Relaxed structures: Fm-3m Ir2P(100) on Fm-3m Al(100)

1 cell of Ir2P(100) on 2 of Al(100), with [01-1] along [001]; the film is strained by +1.7% and +1.7% in the plane and −0.4% along its normal. The learned potential PET-MAD placed the film on the substrate, for up to three pairs of terminations. DFT then relaxed up to 6 Å on each side of the interface, with the rest of the substrate held and the rest of the film rigid, and the same atoms of each slab alone.

The interface (12 Al, 10 Ir and 5 P atoms), relaxed in r2SCAN+rVV10:
27
Lattice="2.8127 2.8127 0 -2.8127 2.8127 0 0 0 38.4" pbc="T T F"
Al -1.409 4.216 7.228
Al 1.404 4.216 7.228
Al -0.002 2.811 9.258
Al 2.81 2.811 9.258
Al 1.406 1.406 11.271
Al 1.406 4.219 11.271
Al 0 0 13.287
Al 0 2.813 13.297
Al -1.406 1.407 15.384
Al 1.407 1.408 15.384
Al 0.001 0.002 17.388
Al 0.001 2.815 17.524
Ir -1.405 1.409 19.026
Ir 1.408 1.409 19.027
P 0 0.003 20.479
Ir -1.407 1.409 21.8
Ir 1.405 1.409 21.8
P -0.001 2.816 23.177
Ir -1.408 1.409 24.535
Ir 1.405 1.409 24.535
P -0.002 0.003 25.912
Ir -1.407 1.407 27.276
Ir 1.405 1.407 27.277
P -0.001 2.814 28.638
Ir -1.406 4.218 30.027
Ir 1.406 4.217 30.027
P 0 5.623 31.232

The strained slab of Fm-3m Ir2P(100) alone (10 Ir and 5 P atoms), relaxed in r2SCAN+rVV10:
15
Lattice="2.8127 2.8127 0 -2.8127 2.8127 0 0 0 25.6" pbc="T T F"
Ir -1.399 1.421 6.753
Ir -1.401 4.222 6.752
P -0.001 0.006 8.013
Ir -1.41 1.412 9.417
Ir 1.403 1.413 9.417
P -0.005 2.818 10.803
Ir 1.4 1.411 12.143
Ir 1.4 4.223 12.143
P 2.807 2.817 13.521
Ir 1.401 1.408 14.885
Ir 1.401 4.222 14.884
P -0.005 2.815 16.246
Ir 1.403 1.407 17.635
Ir 1.402 4.219 17.635
P 2.808 2.812 18.84
